Relaxed surfaces of PtIn (P6/mmm)

Miller indices refer to the conventional cell with roughly a = 5.5 Å, c = 4.5 Å. A slab's termination, or an adsorbate's site, needn't be the most stable one. Unless it was free, the lattice is the bulk crystal's, which may come from another functional.

A (0001) slab with CO2H added as an adsorbate (1 C, 1 H, 6 In, 2 O and 6 Pt atoms), relaxed in RPBE with the first 6 atoms held:
16
Lattice="5.6788 0 0 -2.8394 4.918 0 0 0 21.3142" pbc="T T F"
In 2.839 1.639 5.804
In 0 3.279 5.804
In 0 0 8.245
Pt 2.839 0 8.245
Pt -1.42 2.459 8.245
Pt 1.42 2.459 8.245
In 2.782 1.657 10.559
In 0.039 3.241 10.559
Pt 4.228 2.445 12.717
Pt -0.004 4.89 12.718
Pt 1.393 2.423 12.989
In 2.813 4.877 13.017
C 1.058 1.885 14.944
O 0.46 0.831 15.241
H 1.919 3.442 15.643
O 1.469 2.646 15.978

A (0001) slab with CO2H added as an adsorbate (1 C, 1 H, 6 In, 2 O and 6 Pt atoms), relaxed in RPBE with the first 6 atoms held:
16
Lattice="5.6788 0 0 -2.8394 4.918 0 0 0 21.3142" pbc="T T F"
In 2.839 1.639 5.804
In 0 3.279 5.804
In 0 0 8.245
Pt 2.839 0 8.245
Pt -1.42 2.459 8.245
Pt 1.42 2.459 8.245
In 2.828 1.575 10.558
In -0.015 3.326 10.561
Pt 1.388 2.44 12.727
Pt 4.225 2.439 12.722
Pt -0.056 4.905 12.99
In 2.779 4.899 12.979
C -0.287 4.657 15.041
H 3.465 1.401 15.318
O -0.88 3.701 15.511
O 3.085 0.676 15.857

A (0001) slab with CO2H added as an adsorbate (1 C, 1 H, 6 In, 2 O and 6 Pt atoms), relaxed in RPBE with the first 6 atoms held:
16
Lattice="5.6788 0 0 -2.8394 4.918 0 0 0 21.3142" pbc="T T F"
In 0 0 5.713
Pt 2.839 0 6.059
Pt -1.42 2.459 6.059
Pt 1.42 2.459 6.059
In 2.839 1.639 8.245
In 0 3.279 8.245
Pt 2.839 0 10.511
Pt -1.415 2.458 10.524
Pt 1.415 2.458 10.524
In 2.839 4.913 10.563
In 2.839 2.007 13.001
In 0 2.847 13.062
O 0 4.89 14.151
C 0 4.631 15.454
O 0 3.491 15.912
H 2.839 0.612 16.106

A (0001) slab with CO2H added as an adsorbate (1 C, 1 H, 6 In, 2 O and 6 Pt atoms), relaxed in RPBE with the first 6 atoms held:
16
Lattice="5.6788 0 0 -2.8394 4.918 0 0 0 21.3142" pbc="T T F"
In 0 0 5.713
Pt 2.839 0 6.059
Pt -1.42 2.459 6.059
Pt 1.42 2.459 6.059
In 2.839 1.639 8.245
In 0 3.279 8.245
Pt 1.42 2.459 10.405
In 0 0 10.619
Pt -1.42 2.459 10.633
Pt 2.839 0 10.664
In 2.74 1.778 12.946
In 0.1 3.14 12.946
O 3.477 0.945 15.005
O -0.637 3.974 15.005
C 2.839 0 15.567
H 2.839 0 16.679

A (0001) slab (6 In and 6 Pt atoms), relaxed in RPBE with the first 6 atoms held:
12
Lattice="5.6788 0 0 -2.8394 4.918 0 0 0 21.3142" pbc="T T F"
In 0 0 5.713
Pt 2.839 0 6.059
Pt -1.42 2.459 6.059
Pt 1.42 2.459 6.059
In 2.839 1.639 8.245
In 0 3.279 8.245
Pt -1.42 2.458 10.547
Pt 1.42 2.458 10.547
Pt 0 4.917 10.553
In 2.839 4.917 10.661
In 2.839 1.642 12.999
In 0 3.263 13.002
